Relaxed surfaces of CV2Cd2 (P-3m1)

Miller indices refer to the conventional cell with roughly a = 3.0 Å, c = 9.4 Å. A slab's termination, or an adsorbate's site, needn't be the most stable one. Unless it was free, the lattice is the bulk crystal's, which may come from another functional.

A (0001) slab with O added as an adsorbate (4 C, 8 Cd, 1 O and 8 V atoms), relaxed in r2SCAN with the first 12 atoms held:
21
Lattice="6.0119 0 0 -3.0059 5.2064 0 0 0 21.3048" pbc="T T F"
Cd 0 1.735 6.014
Cd 3.006 1.735 6.014
Cd -1.503 4.339 6.014
Cd 1.503 4.339 6.014
V 1.503 0.868 8.37
V 4.509 0.868 8.37
V 0 3.471 8.37
V 3.006 3.471 8.37
C 0 0 9.402
C 3.006 0 9.402
C -1.503 2.603 9.402
C 1.503 2.603 9.402
V 0.003 1.737 10.445
V 3.003 1.737 10.446
V -1.503 4.339 10.408
V 1.503 4.335 10.446
Cd 4.51 0.868 12.717
Cd 1.504 0.923 12.84
Cd 0.048 3.445 12.84
Cd 2.961 3.445 12.841
O -1.5 4.34 14.035

A (0001) slab with O added as an adsorbate (4 C, 8 Cd, 1 O and 8 V atoms), relaxed in r2SCAN with the first 12 atoms held:
21
Lattice="6.0119 0 0 -3.0059 5.2064 0 0 0 21.3048" pbc="T T F"
Cd 0 1.735 6.014
Cd 3.006 1.735 6.014
Cd -1.503 4.339 6.014
Cd 1.503 4.339 6.014
V 1.503 0.868 8.37
V 4.509 0.868 8.37
V 0 3.471 8.37
V 3.006 3.471 8.37
C 0 0 9.402
C 3.006 0 9.402
C -1.503 2.603 9.402
C 1.503 2.603 9.402
V 0 1.737 10.409
V -1.502 4.338 10.409
V 1.502 4.338 10.409
V 3.006 1.735 10.521
Cd 0 3.471 12.673
Cd 1.527 0.882 12.847
Cd 4.484 0.882 12.847
Cd 3.006 3.443 12.847
O 0 0 14.093

A (0001) slab (4 C, 8 Cd and 8 V atoms), relaxed in HSE06+D4 with the first 12 atoms held:
20
Lattice="6.0119 0 0 -3.0059 5.2064 0 0 0 21.3048" pbc="T T F"
Cd 0 1.735 6.014
Cd 3.006 1.735 6.014
Cd -1.503 4.339 6.014
Cd 1.503 4.339 6.014
V 1.503 0.868 8.37
V 4.509 0.868 8.37
V 0 3.471 8.37
V 3.006 3.471 8.37
C 0 0 9.402
C 3.006 0 9.402
C -1.503 2.603 9.402
C 1.503 2.603 9.402
V 0 1.735 10.393
V 3.006 1.735 10.393
V -1.503 4.339 10.393
V 1.503 4.339 10.393
Cd 1.503 0.868 12.745
Cd 4.509 0.868 12.745
Cd 0 3.471 12.745
Cd 3.006 3.471 12.745

A (0001) slab with O added as an adsorbate (4 C, 8 Cd, 1 O and 8 V atoms), relaxed in HSE06+D4 with the first 12 atoms held:
21
Lattice="6.0119 0 0 -3.0059 5.2064 0 0 0 21.3048" pbc="T T F"
Cd 0 1.735 6.014
Cd 3.006 1.735 6.014
Cd -1.503 4.339 6.014
Cd 1.503 4.339 6.014
V 1.503 0.868 8.37
V 4.509 0.868 8.37
V 0 3.471 8.37
V 3.006 3.471 8.37
C 0 0 9.402
C 3.006 0 9.402
C -1.503 2.603 9.402
C 1.503 2.603 9.402
V 0 1.735 10.397
V 3.007 1.736 10.397
V -1.503 4.339 10.36
V 1.504 4.34 10.397
Cd 4.519 0.874 12.646
Cd 1.514 0.93 12.754
Cd 0.059 3.45 12.754
Cd 2.978 3.455 12.768
O -1.478 4.353 13.932
